Relaxed structures: In0.125Ga0.875N/Al0.25Ga0.75N on GaN(10−10)

Each layer is strained to the substrate's lattice, and an alloy is one quasirandom cell.

A superlattice of the two layers (Al8Ga52In4N64), relaxed in r2SCAN:
128
Lattice="10.362 0 0 0 6.364 0 0 0 22.1843" pbc="T T T"
Ga 3.92 1.627 0.902
N 0.602 1.714 0.86
N 0.589 4.646 0.855
Ga 3.932 4.735 0.895
Ga 9.023 4.74 0.939
N 5.888 4.765 0.907
N 5.867 1.598 0.957
Ga 9.036 1.623 0.951
N 3.354 6.359 1.711
Ga 1.292 3.184 1.883
N 3.261 3.185 1.901
Ga 6.47 3.187 1.906
N 8.408 3.182 1.93
In 1.25 6.359 1.852
Ga 6.522 6.359 1.863
N 8.483 6.363 1.892
N 0.658 3.182 3.743
In 3.916 6.363 3.732
N 6.026 6.361 3.745
Ga 3.868 3.183 3.775
N 5.829 3.185 3.761
Ga 9.074 3.182 3.762
Ga 9.038 6.363 3.782
N 0.623 0 3.859
Ga 1.259 1.6 4.727
Ga 6.514 1.608 4.703
N 8.447 1.607 4.715
Ga 1.259 4.764 4.728
Ga 6.514 4.756 4.708
N 8.447 4.756 4.716
N 3.197 1.675 4.769
N 3.196 4.689 4.77
N 0.598 1.495 6.529
N 0.598 4.869 6.53
Ga 3.919 1.586 6.562
N 5.873 1.587 6.557
Ga 9.039 1.57 6.571
Ga 3.919 4.779 6.562
N 5.872 4.777 6.56
Ga 9.04 4.794 6.572
N 3.363 3.182 7.437
Ga 1.297 0 7.511
N 3.264 0 7.526
Ga 6.468 0 7.525
N 8.405 0 7.532
Ga 6.518 3.182 7.503
N 8.477 3.182 7.525
In 1.262 3.182 7.567
N 0.651 0 9.366
Ga 3.87 0 9.4
N 5.831 0 9.385
Ga 9.069 0 9.366
In 3.925 3.183 9.448
N 6.033 3.183 9.384
Ga 9.031 3.183 9.419
N 0.616 3.183 9.58
Ga 6.512 1.57 10.339
N 8.451 1.567 10.332
Ga 6.511 4.796 10.345
N 8.451 4.798 10.334
Ga 1.253 1.549 10.395
N 3.188 1.48 10.42
Ga 1.254 4.816 10.396
N 3.19 4.885 10.422
N 0.652 1.537 12.242
Ga 3.872 1.558 12.221
N 5.838 1.624 12.183
Ga 9.057 1.586 12.182
N 5.839 4.743 12.194
N 0.653 4.827 12.244
Ga 3.871 4.807 12.224
Ga 9.057 4.779 12.184
Al 1.291 0.001 13.133
Ga 6.451 0.006 13.105
N 8.398 0.001 13.091
Ga 1.282 3.182 13.092
N 3.236 3.182 13.089
Al 6.456 3.179 13.086
N 8.361 3.182 13.069
N 3.2 0.001 13.189
N 0.65 0.003 14.902
Al 3.874 0.004 14.942
N 5.778 0.039 14.944
Ga 9.053 0.007 14.918
N 5.864 3.144 14.895
N 0.631 3.18 14.921
Ga 3.893 3.179 14.919
Ga 9.03 3.176 14.907
Ga 1.292 1.59 15.826
N 3.256 1.563 15.813
Al 6.446 1.587 15.826
N 8.352 1.588 15.82
Ga 1.291 4.774 15.823
N 3.263 4.801 15.809
Ga 6.453 4.779 15.821
N 8.411 4.777 15.82
N 5.857 1.556 17.635
Ga 9.046 1.589 17.645
N 0.654 1.623 17.662
Ga 3.886 1.593 17.654
N 0.663 4.741 17.664
Ga 3.877 4.77 17.656
N 5.837 4.808 17.674
Ga 9.056 4.776 17.654
Al 1.291 3.18 18.528
Ga 1.281 0.001 18.553
N 3.235 0.002 18.559
Al 6.461 0.002 18.559
N 8.368 0 18.558
N 3.206 3.179 18.578
Ga 6.458 3.182 18.56
N 8.405 3.182 18.554
N 0.652 3.183 20.285
Al 3.876 3.184 20.349
N 5.78 3.217 20.399
Ga 9.06 3.187 20.379
N 5.862 6.328 20.365
N 0.64 6.362 20.39
Ga 3.892 6.361 20.387
Ga 9.038 6.358 20.393
Ga 1.293 1.623 21.249
N 3.266 1.641 21.247
N 3.259 4.721 21.249
Ga 6.459 1.599 21.282
N 8.408 1.6 21.297
Ga 1.293 4.739 21.25
Al 6.454 4.765 21.28
N 8.35 4.763 21.292
